Relaxed surfaces of Mo3Ir5 (Amm2)

Miller indices refer to the conventional cell with roughly a = 4.4 Å, b = 5.5 Å, c = 9.7 Å. A slab's termination, or an adsorbate's site, needn't be the most stable one. Unless it was free, the lattice is the bulk crystal's, which may come from another functional.

A (100) slab (10 Ir and 6 Mo atoms), relaxed in RPBE with the first 8 atoms held:
16
Lattice="5.5537 0 0 2.7769 4.8547 0 0 0 21.2449" pbc="T T F"
Ir 1.406 2.316 6.099
Ir 4.147 2.316 6.099
Mo 2.777 4.836 6.12
Mo 5.554 4.803 6.104
Mo 2.777 1.617 8.262
Ir 5.554 1.614 8.262
Ir 4.153 4.028 8.262
Ir 6.954 4.028 8.262
Mo 5.554 0.005 10.545
Ir 1.381 2.377 10.487
Ir 4.173 2.377 10.487
Mo 5.554 4.813 10.545
Mo 2.777 1.556 12.616
Ir 5.554 1.545 12.679
Ir 4.15 4.069 12.651
Ir 6.958 4.069 12.651

A (100) slab (10 Ir and 6 Mo atoms), relaxed in RPBE with the first 8 atoms held:
16
Lattice="5.5537 0 0 2.7769 4.8547 0 0 0 21.2449" pbc="T T F"
Ir 5.554 1.544 6.097
Ir 4.149 4.078 6.132
Ir 6.958 4.078 6.132
Mo 2.777 1.557 6.157
Mo 5.554 0.006 8.262
Ir 1.374 2.383 8.262
Ir 4.18 2.383 8.262
Mo 5.554 4.824 8.262
Mo 2.777 1.61 10.537
Ir 5.554 1.621 10.533
Ir 4.171 4.036 10.497
Ir 6.936 4.036 10.497
Mo 2.777 4.836 12.64
Ir 1.407 2.325 12.679
Ir 4.147 2.325 12.679
Mo 5.554 4.81 12.671

A (100) slab with O added as an adsorbate (10 Ir, 6 Mo and 1 O atoms), relaxed in RPBE with the first 8 atoms held:
17
Lattice="5.5537 0 0 2.7769 4.8547 0 0 0 21.2449" pbc="T T F"
Ir 5.554 1.544 6.097
Ir 4.149 4.078 6.132
Ir 6.958 4.078 6.132
Mo 2.777 1.557 6.157
Mo 5.554 0.006 8.262
Ir 1.374 2.383 8.262
Ir 4.18 2.383 8.262
Mo 5.554 4.824 8.262
Mo 2.793 1.631 10.539
Ir 5.539 1.637 10.54
Ir 4.171 4.039 10.466
Ir 6.936 4.052 10.527
Ir 1.415 2.347 12.639
Mo 5.589 4.829 12.72
Mo 8.321 4.844 12.675
Ir 4.191 2.206 12.75
O 4.136 4.032 13.894

A (100) slab with O added as an adsorbate (10 Ir, 6 Mo and 1 O atoms), relaxed in RPBE with the first 8 atoms held:
17
Lattice="5.5537 0 0 2.7769 4.8547 0 0 0 21.2449" pbc="T T F"
Ir 5.554 1.544 6.097
Ir 4.149 4.078 6.132
Ir 6.958 4.078 6.132
Mo 2.777 1.557 6.157
Mo 5.554 0.006 8.262
Ir 1.374 2.383 8.262
Ir 4.18 2.383 8.262
Mo 5.554 4.824 8.262
Mo 2.779 1.613 10.52
Ir 5.566 1.605 10.512
Ir 4.18 4.03 10.504
Ir 6.946 4.032 10.47
Ir 4.153 2.307 12.64
Ir 6.962 2.473 12.712
Mo 2.783 4.822 12.694
Mo 5.552 4.759 12.73
O 1.389 0.714 13.978

A (100) slab with O added as an adsorbate (10 Ir, 6 Mo and 1 O atoms), relaxed in RPBE with the first 8 atoms held:
17
Lattice="5.5537 0 0 2.7769 4.8547 0 0 0 21.2449" pbc="T T F"
Ir 5.554 1.544 6.097
Ir 4.149 4.078 6.132
Ir 6.958 4.078 6.132
Mo 2.777 1.557 6.157
Mo 5.554 0.006 8.262
Ir 1.374 2.383 8.262
Ir 4.18 2.383 8.262
Mo 5.554 4.824 8.262
Mo 2.777 1.585 10.482
Ir 5.554 1.653 10.508
Ir 4.175 4.056 10.495
Ir 6.933 4.056 10.495
Mo 5.554 0.014 12.604
Ir 1.432 2.285 12.644
Ir 4.121 2.285 12.644
Mo 5.554 4.727 13.212
O 5.554 4.622 14.902

A (100) slab with OH added as an adsorbate (1 H, 10 Ir, 6 Mo and 1 O atoms), relaxed in RPBE with the first 8 atoms held:
18
Lattice="5.5537 0 0 2.7769 4.8547 0 0 0 21.2449" pbc="T T F"
Ir 5.554 1.544 6.097
Ir 4.149 4.078 6.132
Ir 6.958 4.078 6.132
Mo 2.777 1.557 6.157
Mo 5.554 0.006 8.262
Ir 1.374 2.383 8.262
Ir 4.18 2.383 8.262
Mo 5.554 4.824 8.262
Mo 2.763 1.61 10.497
Ir 5.573 1.621 10.515
Ir 4.175 4.043 10.516
Ir 6.943 4.063 10.498
Ir 4.135 2.229 12.626
Ir 1.408 2.408 12.628
Mo 2.815 4.851 12.707
Mo 5.538 4.839 12.778
O 4.143 4.706 14.405
H 4.123 3.836 14.848

A (100) slab with OH added as an adsorbate (1 H, 10 Ir, 6 Mo and 1 O atoms), relaxed in RPBE with the first 8 atoms held:
18
Lattice="5.5537 0 0 2.7769 4.8547 0 0 0 21.2449" pbc="T T F"
Ir 5.554 1.544 6.097
Ir 4.149 4.078 6.132
Ir 6.958 4.078 6.132
Mo 2.777 1.557 6.157
Mo 5.554 0.006 8.262
Ir 1.374 2.383 8.262
Ir 4.18 2.383 8.262
Mo 5.554 4.824 8.262
Mo 2.801 1.62 10.525
Ir 5.554 1.626 10.52
Ir 4.169 4.035 10.48
Ir 6.933 4.044 10.511
Ir 1.419 2.353 12.634
Ir 4.189 2.21 12.737
Mo 5.661 4.84 12.724
Mo 8.268 4.849 12.669
O 4.152 4.058 14.071
H 4.12 3.836 15.013

A (100) slab with OH added as an adsorbate (1 H, 10 Ir, 6 Mo and 1 O atoms), relaxed in RPBE with the first 8 atoms held:
18
Lattice="5.5537 0 0 2.7769 4.8547 0 0 0 21.2449" pbc="T T F"
Ir 5.554 1.544 6.097
Ir 4.149 4.078 6.132
Ir 6.958 4.078 6.132
Mo 2.777 1.557 6.157
Mo 5.554 0.006 8.262
Ir 1.374 2.383 8.262
Ir 4.18 2.383 8.262
Mo 5.554 4.824 8.262
Mo 2.777 1.629 10.488
Ir 5.554 1.594 10.521
Ir 4.157 4.047 10.493
Ir 6.95 4.047 10.493
Ir 1.431 2.358 12.632
Ir 4.123 2.358 12.632
Mo 5.554 4.795 12.612
Mo 5.554 0.005 12.834
O 2.777 4.829 14.773
H 5.554 0.842 15.216

A (100) slab with CO added as an adsorbate (1 C, 10 Ir, 6 Mo and 1 O atoms), relaxed in RPBE with the first 8 atoms held:
18
Lattice="5.5537 0 0 2.7769 4.8547 0 0 0 21.2449" pbc="T T F"
Ir 5.554 1.544 6.097
Ir 4.149 4.078 6.132
Ir 6.958 4.078 6.132
Mo 2.777 1.557 6.157
Mo 5.554 0.006 8.262
Ir 1.374 2.383 8.262
Ir 4.18 2.383 8.262
Mo 5.554 4.824 8.262
Mo 2.784 1.62 10.526
Ir 5.561 1.609 10.539
Ir 4.177 4.021 10.486
Ir 6.941 4.022 10.515
Mo 2.773 4.817 12.619
Mo 5.558 4.843 12.63
Ir 4.142 2.328 12.67
Ir 6.898 2.398 12.889
C 1.445 2.354 14.749
O 1.506 2.322 15.912

A (100) slab with CO added as an adsorbate (1 C, 10 Ir, 6 Mo and 1 O atoms), relaxed in RPBE with the first 8 atoms held:
18
Lattice="5.5537 0 0 2.7769 4.8547 0 0 0 21.2449" pbc="T T F"
Ir 1.406 2.316 6.099
Ir 4.147 2.316 6.099
Mo 2.777 4.836 6.12
Mo 5.554 4.803 6.104
Mo 2.777 1.617 8.262
Ir 5.554 1.614 8.262
Ir 4.153 4.028 8.262
Ir 6.954 4.028 8.262
Ir 1.39 2.359 10.502
Ir 4.163 2.358 10.502
Mo 2.776 4.845 10.516
Mo 5.554 4.792 10.524
Mo 2.777 1.535 12.583
Ir 4.158 4.046 12.639
Ir 6.949 4.047 12.639
Ir 5.553 1.613 12.856
C 5.551 1.569 14.723
O 5.55 1.546 15.886

A (100) slab with CO added as an adsorbate (1 C, 10 Ir, 6 Mo and 1 O atoms), relaxed in RPBE with the first 8 atoms held:
18
Lattice="5.5537 0 0 2.7769 4.8547 0 0 0 21.2449" pbc="T T F"
Ir 5.554 1.544 6.097
Ir 4.149 4.078 6.132
Ir 6.958 4.078 6.132
Mo 2.777 1.557 6.157
Mo 5.554 0.006 8.262
Ir 1.374 2.383 8.262
Ir 4.18 2.383 8.262
Mo 5.554 4.824 8.262
Mo 2.777 1.615 10.549
Ir 5.554 1.592 10.507
Ir 4.166 4.02 10.495
Ir 6.942 4.02 10.495
Mo 2.777 4.839 12.628
Mo 5.554 4.782 12.63
Ir 1.402 2.367 12.757
Ir 4.152 2.368 12.757
C 2.775 2.23 14.291
O 2.777 2.132 15.479

A (100) slab (15 Ir and 9 Mo atoms), relaxed in r2SCAN with the first 8 atoms held:
24
Lattice="5.4982 0 0 2.7491 4.81 0 0 0 25.5812" pbc="T T F"
Mo 5.498 0.006 11.69
Ir 1.357 2.362 11.69
Ir 4.141 2.362 11.69
Mo 5.498 4.781 11.69
Mo 2.749 1.602 13.891
Ir 5.498 1.6 13.891
Ir 4.11 3.989 13.891
Ir 6.886 3.989 13.891
Ir 1.394 2.313 7.342
Ir 4.105 2.313 7.342
Mo 5.498 4.773 7.34
Mo 2.749 4.795 7.377
Mo 2.749 1.581 9.469
Ir 5.498 1.612 9.469
Ir 4.121 3.984 9.489
Ir 6.875 3.984 9.489
Mo 5.498 0.004 16.12
Ir 1.363 2.358 16.09
Ir 4.135 2.358 16.09
Mo 5.498 4.78 16.132
Mo 2.749 1.546 18.19
Ir 5.498 1.525 18.249
Ir 4.107 4.03 18.217
Ir 6.89 4.03 18.217

A (001) slab (15 Ir and 9 Mo atoms), relaxed in r2SCAN with the first 8 atoms held:
24
Lattice="4.4005 0 0 0 5.4982 0 0 0 27.3833" pbc="T T F"
Ir 2.2 1.388 12.1
Ir 2.2 4.11 12.1
Mo 0 0 12.892
Mo 0 2.749 12.927
Mo 2.2 0 14.523
Ir 2.2 2.749 14.521
Ir 0 1.392 15.283
Ir 0 4.106 15.283
Ir 2.2 1.372 7.406
Ir 2.2 4.126 7.406
Mo 0 2.749 8.04
Mo 0 0 8.133
Mo 2.2 2.749 9.682
Ir 2.2 0 9.752
Ir 0 1.372 10.465
Ir 0 4.126 10.465
Ir 2.2 1.368 16.925
Ir 2.2 4.13 16.925
Mo 0 2.749 17.718
Mo 0 0 17.753
Ir 2.2 0 19.34
Mo 2.2 2.749 19.341
Ir 0 1.348 19.976
Ir 0 4.15 19.976

A (011) slab (15 Ir and 9 Mo atoms), relaxed in r2SCAN with the first 8 atoms held:
24
Lattice="4.4005 0 0 0 5.5402 0 0 0 27.3443" pbc="T T F"
Ir 0 1.351 12.064
Mo 0 4.117 12.086
Mo 2.2 2.701 12.895
Ir 2.2 5.494 12.898
Ir 0 2.732 14.481
Mo 0 5.451 14.49
Ir 2.2 1.305 15.261
Ir 2.2 4.068 15.281
Mo 0 1.444 7.38
Ir 0 4.183 7.413
Ir 2.2 2.666 8.11
Mo 2.2 5.474 8.142
Ir 0 0.019 9.711
Mo 0 2.712 9.653
Ir 2.2 1.348 10.502
Ir 2.2 4.117 10.474
Ir 0 4.064 16.846
Mo 0 1.284 16.899
Ir 2.2 2.67 17.631
Mo 2.2 5.428 17.699
Mo 0 2.66 19.232
Ir 0 5.467 19.298
Ir 2.2 1.26 19.904
Ir 2.2 4.076 19.919

A (102) slab (20 Ir and 12 Mo atoms), relaxed in r2SCAN with the first 12 atoms held:
32
Lattice="5.4982 0 0 2.7491 6.5192 0 0 0 27.0446" pbc="T T F"
Ir 4.137 5.007 11.625
Ir 6.859 5.007 11.625
Ir 1.392 2.321 12.151
Ir 4.106 2.321 12.151
Ir 2.749 0.274 13.259
Mo 5.498 0.276 13.261
Mo 2.749 4.106 13.783
Mo 5.498 4.132 13.807
Ir 1.361 2.037 14.872
Ir 4.137 2.037 14.872
Ir 4.141 5.87 15.397
Ir 6.855 5.87 15.397
Mo 2.749 3.496 7.508
Mo 5.498 3.478 7.49
Ir 1.383 1.448 8.449
Ir 4.115 1.448 8.449
Ir 4.116 5.283 8.826
Ir 6.88 5.283 8.826
Ir 2.749 3.308 10.012
Mo 5.498 3.274 9.951
Mo 5.498 0.525 10.55
Mo 2.749 0.573 10.584
Mo 2.749 3.829 16.484
Ir 5.498 3.835 16.492
Mo 2.749 1.088 17.066
Mo 5.498 1.173 17.063
Ir 4.103 5.576 18.131
Ir 6.894 5.576 18.131
Ir 1.362 2.847 18.615
Ir 4.136 2.847 18.615
Mo 2.749 0.848 19.528
Ir 5.498 0.799 19.553
